Relaxed surfaces of LiTeBa3F5 (P4/nmm)

Miller indices refer to the conventional cell with roughly a = 4.5 Å, c = 22.0 Å. A slab's termination, or an adsorbate's site, needn't be the most stable one. Unless it was free, the lattice is the bulk crystal's, which may come from another functional.

A (104) slab (18 Ba, 30 F, 6 Li and 6 Te atoms), relaxed in r2SCAN:
60
Lattice="4.4248 0 0 0 28.4293 0 0 0 25.1519" pbc="T T F"
F 3.319 3.164 8.015
F 1.106 6.97 8.206
Li 3.319 24.884 8.27
F 3.319 10.733 8.422
F 1.106 14.505 8.679
Ba 3.319 0.679 8.784
F 3.319 18.242 8.76
Ba 1.106 4.437 8.856
Te 3.319 22.255 8.878
Te 1.106 26.389 9.004
Ba 3.319 8.195 9.071
Ba 1.106 11.968 9.271
Ba 3.319 15.765 9.523
Ba 1.106 19.483 9.536
F 1.106 1.829 9.565
F 3.319 5.6 9.813
Li 1.106 23.492 9.844
F 1.106 9.368 10.042
F 3.319 13.129 10.258
F 1.106 16.922 10.473
F 3.319 0.495 11.315
F 1.106 4.236 11.471
Li 3.319 22.213 11.63
F 3.319 8.02 11.71
F 1.106 11.785 11.921
Ba 3.319 26.272 12.051
F 3.319 15.561 12.164
Ba 1.106 1.645 12.29
Te 3.319 19.515 12.444
Ba 3.319 5.435 12.472
Ba 1.106 9.221 12.68
Te 1.106 23.571 12.707
Ba 3.319 13.011 12.862
F 1.106 27.524 12.988
Ba 1.106 16.814 13.101
F 3.319 2.871 13.231
F 1.106 6.636 13.442
Li 1.106 20.872 13.522
F 3.319 10.42 13.68
F 1.106 14.161 13.837
F 3.319 26.163 14.679
F 1.106 1.527 14.894
F 3.319 5.288 15.11
F 1.106 9.056 15.339
Li 3.319 19.593 15.308
F 3.319 12.827 15.587
Ba 3.319 23.602 15.616
Ba 1.106 27.321 15.628
Ba 3.319 2.688 15.881
Ba 1.106 6.461 16.081
Te 3.319 16.696 16.148
Ba 3.319 10.219 16.296
Te 1.106 20.83 16.274
Ba 1.106 13.976 16.368
F 1.106 24.843 16.392
F 3.319 0.151 16.473
F 1.106 3.923 16.73
F 3.319 7.686 16.945
Li 1.106 18.202 16.882
F 1.106 11.492 17.137

A (103) slab (18 Ba, 30 F, 6 Li and 6 Te atoms), relaxed in r2SCAN:
60
Lattice="4.4248 0 0 0 25.9071 0 0 0 27.0282" pbc="T T F"
Te 3.319 15.76 7.807
F 3.319 11.808 8.237
Li 1.106 16.919 8.531
F 1.106 8.162 8.693
Ba 1.106 13.151 8.79
F 3.319 4.421 8.95
F 1.106 0.678 9.229
Ba 3.319 9.501 9.359
Ba 1.106 5.741 9.633
F 3.319 22.797 9.55
Ba 3.319 1.998 9.922
F 1.106 10.789 10.154
Ba 1.106 24.164 10.194
F 3.319 7.023 10.468
Li 3.319 16.195 10.463
Ba 3.319 20.433 10.6
F 1.106 3.285 10.741
F 3.319 25.442 11
F 1.106 21.662 11.233
Te 1.106 17.785 11.307
Te 3.319 13.671 11.742
F 3.319 9.702 12.011
F 1.106 5.939 12.288
Li 1.106 15.15 12.51
F 3.319 2.19 12.566
Ba 1.106 11.049 12.754
F 1.106 24.317 12.816
Ba 3.319 7.271 13.065
F 3.319 20.599 13.146
Ba 1.106 3.502 13.374
Ba 3.319 25.641 13.654
F 1.106 8.544 13.882
Ba 1.106 21.872 13.963
F 3.319 4.825 14.212
Ba 3.319 18.094 14.274
F 1.106 1.046 14.463
Li 3.319 13.993 14.519
F 3.319 23.204 14.74
F 1.106 19.44 15.017
Te 1.106 15.471 15.286
Te 3.319 11.357 15.721
F 3.319 7.48 15.796
F 1.106 3.701 16.028
F 3.319 25.857 16.287
Ba 1.106 8.71 16.428
Li 1.106 12.948 16.565
F 1.106 22.12 16.561
Ba 3.319 4.979 16.834
F 3.319 18.354 16.874
Ba 1.106 1.237 17.106
Ba 3.319 23.401 17.395
F 1.106 6.346 17.478
Ba 1.106 19.642 17.669
F 3.319 2.557 17.8
F 1.106 24.721 18.078
Ba 3.319 15.992 18.239
F 3.319 20.981 18.335
Li 3.319 12.224 18.497
F 1.106 17.335 18.791
Te 1.106 13.383 19.221

A (102) slab (18 Ba, 30 F, 6 Li and 6 Te atoms), relaxed in r2SCAN:
60
Lattice="4.4248 0 0 0 23.9434 0 0 0 27.9221" pbc="T T F"
F 1.106 11.813 8.061
Ba 3.319 0.275 8.22
F 1.106 1.519 8.426
Ba 3.319 13.254 8.703
Li 3.319 20.114 8.865
F 3.319 8.308 9.023
Te 1.106 21.733 9.117
F 1.106 14.411 9.26
Ba 1.106 9.693 9.541
F 1.106 4.727 9.876
F 3.319 11.115 10.14
Te 3.319 17.815 10.186
Ba 3.319 6.082 10.382
F 3.319 0.945 10.593
Li 1.106 19.275 10.776
F 1.106 7.479 11.005
Ba 1.106 2.426 11.121
F 3.319 13.941 11.199
Ba 1.106 15.426 11.622
F 3.319 3.762 11.746
F 1.106 10.34 12.113
Ba 3.319 22.604 12.119
F 1.106 0.117 12.555
Ba 3.319 11.798 12.736
Li 3.319 18.59 12.85
F 3.319 6.667 12.948
F 1.106 13.174 13.279
Te 1.106 20.185 13.479
Ba 1.106 8.108 13.567
F 1.106 2.984 13.731
F 3.319 9.512 14.191
Ba 3.319 4.388 14.355
Te 3.319 16.254 14.443
F 3.319 23.265 14.643
F 1.106 5.829 14.974
Li 1.106 17.849 15.072
Ba 1.106 0.698 15.186
F 3.319 12.379 15.367
F 3.319 2.155 15.809
Ba 1.106 13.835 15.803
F 1.106 8.733 16.176
Ba 3.319 21.013 16.3
F 1.106 22.498 16.723
Ba 3.319 10.07 16.801
F 3.319 5.017 16.917
Li 3.319 17.164 17.146
F 1.106 11.551 17.329
Ba 1.106 6.413 17.54
Te 1.106 18.624 17.736
F 1.106 1.38 17.782
F 3.319 7.768 18.046
Ba 3.319 2.802 18.381
F 3.319 22.028 18.662
Te 3.319 14.706 18.805
F 1.106 4.187 18.899
Li 1.106 16.325 19.057
Ba 1.106 23.185 19.219
F 3.319 10.977 19.496
Ba 1.106 12.221 19.702
F 3.319 0.683 19.861

A (118) slab (30 Ba, 50 F, 10 Li and 10 Te atoms), relaxed in r2SCAN:
100
Lattice="6.2575 0 0 0 33.4885 0 0 0 25.101" pbc="T T F"
Ba 0 32.453 7.906
F 1.448 1.038 7.955
F 4.809 1.038 7.955
Te 0 24.207 7.973
Ba 0 3.253 8.18
Te 0 28.964 8.243
F 1.448 5.397 8.285
F 4.809 5.397 8.285
Li 1.402 26.459 8.255
Li 4.856 26.459 8.255
Ba 0 7.587 8.509
F 1.452 9.735 8.617
F 4.806 9.735 8.617
Ba 0 11.931 8.822
F 1.449 14.069 8.891
F 4.808 14.069 8.891
F 1.448 18.42 9.03
F 4.809 18.42 9.03
Ba 0 16.294 9.072
Ba 0 20.601 9.096
F 1.613 32.159 9.83
F 4.644 32.159 9.83
Ba 3.129 29.875 9.877
Ba 3.129 0.886 10.028
F 1.555 3.053 10.213
F 4.703 3.053 10.213
Te 3.129 21.786 10.238
Li 1.567 24.08 10.19
Li 4.69 24.08 10.19
Ba 3.129 5.248 10.328
Te 3.129 26.469 10.421
F 1.558 7.411 10.559
F 4.7 7.411 10.559
Ba 3.129 9.618 10.647
F 1.549 11.759 10.888
F 4.709 11.759 10.888
Ba 3.129 14.001 10.903
Ba 3.129 18.36 11.038
F 1.554 16.126 11.124
F 4.704 16.126 11.124
Ba 0 27.585 11.804
F 1.567 29.814 11.962
F 4.691 29.814 11.962
Ba 0 31.95 12.051
F 1.558 0.678 12.194
F 4.699 0.678 12.194
Ba 0 2.864 12.39
Te 0 19.493 12.495
F 1.564 5.052 12.55
F 4.693 5.052 12.55
Li 1.607 21.796 12.55
Li 4.651 21.796 12.55
Te 0 24.099 12.606
Ba 0 7.239 12.711
F 1.558 9.426 12.907
F 4.699 9.426 12.907
Ba 0 11.642 13.05
F 1.567 13.777 13.139
F 4.691 13.777 13.139
Ba 0 16.007 13.297
F 1.554 27.466 13.977
F 4.704 27.466 13.977
Ba 3.129 25.231 14.063
Ba 3.129 29.591 14.198
F 1.549 31.833 14.213
F 4.709 31.833 14.213
Ba 3.129 0.485 14.454
F 1.558 2.692 14.542
F 4.7 2.692 14.542
Te 3.129 17.123 14.68
Ba 3.129 4.855 14.773
F 1.555 7.05 14.888
F 4.703 7.05 14.888
Li 1.567 19.512 14.911
Li 4.69 19.512 14.911
Te 3.129 21.806 14.863
Ba 3.129 9.217 15.073
Ba 3.129 13.717 15.224
F 1.613 11.432 15.271
F 4.644 11.432 15.271
Ba 0 22.991 16.005
Ba 0 27.298 16.029
F 1.448 25.171 16.071
F 4.809 25.171 16.071
F 1.449 29.523 16.21
F 4.808 29.523 16.21
Ba 0 31.661 16.279
F 1.452 0.368 16.484
F 4.806 0.368 16.484
Ba 0 2.517 16.592
F 1.448 4.706 16.816
F 4.809 4.706 16.816
Li 1.402 17.133 16.846
Li 4.856 17.133 16.846
Ba 0 6.85 16.921
Te 0 14.628 16.858
F 1.448 9.065 17.146
F 4.809 9.065 17.146
Te 0 19.385 17.128
Ba 0 11.139 17.195

A (001) slab (12 Ba, 20 F, 4 Li and 4 Te atoms), relaxed in r2SCAN with the first 26 atoms held:
40
Lattice="6.2575 0 0 0 6.2575 0 0 0 38.048" pbc="T T F"
Ba 1.564 0 13.098
Ba 4.693 3.129 13.098
F 0 1.564 14.591
F 3.129 1.564 14.591
F 0 4.693 14.591
F 3.129 4.693 14.591
Ba 4.693 0 16.108
Ba 1.564 3.129 16.108
F 0 1.564 17.643
F 3.129 1.564 17.643
F 0 4.693 17.643
F 3.129 4.693 17.643
Ba 1.564 0 19.177
Ba 4.693 3.129 19.177
F 0 1.564 20.711
F 3.129 1.564 20.711
F 0 4.693 20.711
F 3.129 4.693 20.711
Ba 4.693 0 22.245
Ba 1.564 3.129 22.245
F 0 1.564 23.779
F 3.129 1.564 23.779
F 0 4.693 23.779
F 3.129 4.693 23.779
Ba 1.564 0 25.314
Ba 4.693 3.129 25.314
Te 1.564 0 7.934
Li 0.157 1.407 9.595
Li 2.972 1.407 9.595
Li 0.157 4.85 9.595
Li 2.972 4.85 9.595
Te 4.693 0 11.259
Te 1.564 3.129 11.259
F 0.063 1.501 26.842
F 3.066 1.501 26.842
F 0.063 4.756 26.842
F 3.066 4.756 26.842
Ba 4.693 0 28.323
Ba 1.564 3.129 28.323
Te 4.693 3.129 29.846

A (001) slab (6 Ba, 10 F, 2 Li and 2 Te atoms), relaxed in r2SCAN:
20
Lattice="4.4248 0 0 0 4.4248 0 0 0 38.048" pbc="T T F"
F 3.319 1.106 8.252
Ba 3.319 3.319 9.414
F 1.106 3.319 10.803
F 3.319 1.106 11.107
Ba 1.106 1.106 12.502
F 1.106 3.319 13.978
F 3.319 1.106 14.065
Ba 3.319 3.319 15.515
Te 1.106 1.106 17.338
Li 3.319 1.106 19.023
Li 1.106 3.319 19.025
Te 3.319 3.319 20.71
Ba 1.106 1.106 22.533
F 1.106 3.319 23.983
F 3.319 1.106 24.07
Ba 3.319 3.319 25.546
F 1.106 3.319 26.941
F 3.319 1.106 27.245
Ba 1.106 1.106 28.634
F 1.106 3.319 29.796

A (104) slab (30 Ba, 50 F, 10 Li and 10 Te atoms), relaxed in r2SCAN with the first 40 atoms held:
100
Lattice="4.4248 0 0 0 28.4293 0 0 0 32.0772" pbc="T T F"
Ba 1.106 9.217 12.665
Ba 3.319 12.996 12.845
Te 1.106 23.551 12.761
Ba 1.106 16.729 12.987
F 1.106 27.524 13.094
F 3.319 2.861 13.263
F 1.106 6.639 13.442
Li 1.106 20.854 13.442
F 3.319 10.418 13.62
F 1.106 14.184 13.789
F 3.319 26.147 14.825
F 1.106 1.484 14.994
F 3.319 5.262 15.173
Li 3.319 19.477 15.173
F 1.106 9.04 15.352
F 3.319 12.806 15.521
Ba 3.319 23.602 15.628
Ba 1.106 27.334 15.77
Ba 3.319 2.684 15.949
Te 3.319 16.779 15.854
Ba 1.106 6.462 16.128
Te 1.106 20.797 16.223
Ba 3.319 10.242 16.307
Ba 1.106 13.974 16.45
F 1.106 24.77 16.557
F 3.319 0.106 16.726
F 1.106 3.885 16.904
Li 1.106 18.099 16.904
F 3.319 7.663 17.083
F 1.106 11.429 17.252
F 3.319 23.392 18.288
F 1.106 27.158 18.457
F 3.319 2.507 18.636
Li 3.319 16.722 18.636
F 1.106 6.286 18.814
F 3.319 10.052 18.983
Ba 3.319 20.847 19.09
Ba 1.106 24.58 19.233
Te 3.319 14.024 19.317
Ba 3.319 28.359 19.412
F 3.319 3.127 8.059
F 1.106 6.922 8.213
Li 3.319 24.901 8.336
F 3.319 10.69 8.4
F 1.106 14.471 8.588
F 3.319 18.243 8.692
Ba 3.319 0.665 8.854
Ba 1.106 4.413 8.896
Te 3.319 22.273 8.881
Ba 3.319 8.168 9.067
Te 1.106 26.388 9.101
Ba 1.106 11.94 9.245
Ba 3.319 15.725 9.416
Ba 1.106 19.463 9.467
F 1.106 1.809 9.639
F 3.319 5.566 9.845
Li 1.106 23.492 9.869
F 1.106 9.334 10.025
F 3.319 13.115 10.2
F 1.106 16.914 10.355
F 3.319 0.476 11.393
F 1.106 4.217 11.517
Li 3.319 22.215 11.623
F 3.319 7.992 11.701
F 1.106 11.768 11.877
F 3.319 15.538 12.038
Ba 3.319 26.28 12.149
Ba 1.106 1.64 12.351
Te 3.319 19.527 12.383
Ba 3.319 5.438 12.499
Ba 1.106 3.708 19.579
Ba 3.319 7.507 19.726
Te 1.106 18.049 19.694
Ba 1.106 11.296 19.928
F 1.106 22.038 20.039
F 3.319 25.808 20.2
F 1.106 1.155 20.377
Li 1.106 15.361 20.454
F 3.319 4.93 20.56
F 1.106 8.671 20.684
F 3.319 20.662 21.722
F 1.106 24.461 21.877
F 3.319 28.241 22.053
F 1.106 3.581 22.232
Li 3.319 14.084 22.208
F 3.319 7.338 22.439
Ba 3.319 18.113 22.61
Ba 1.106 21.851 22.661
Ba 3.319 25.636 22.832
Ba 1.106 0.978 23.01
Te 3.319 11.188 22.976
Ba 3.319 4.734 23.181
Ba 1.106 8.482 23.223
Te 1.106 15.303 23.196
F 1.106 19.333 23.386
F 3.319 23.105 23.49
Li 1.106 12.675 23.741
F 1.106 26.886 23.678
F 3.319 2.225 23.864
F 1.106 6.02 24.019
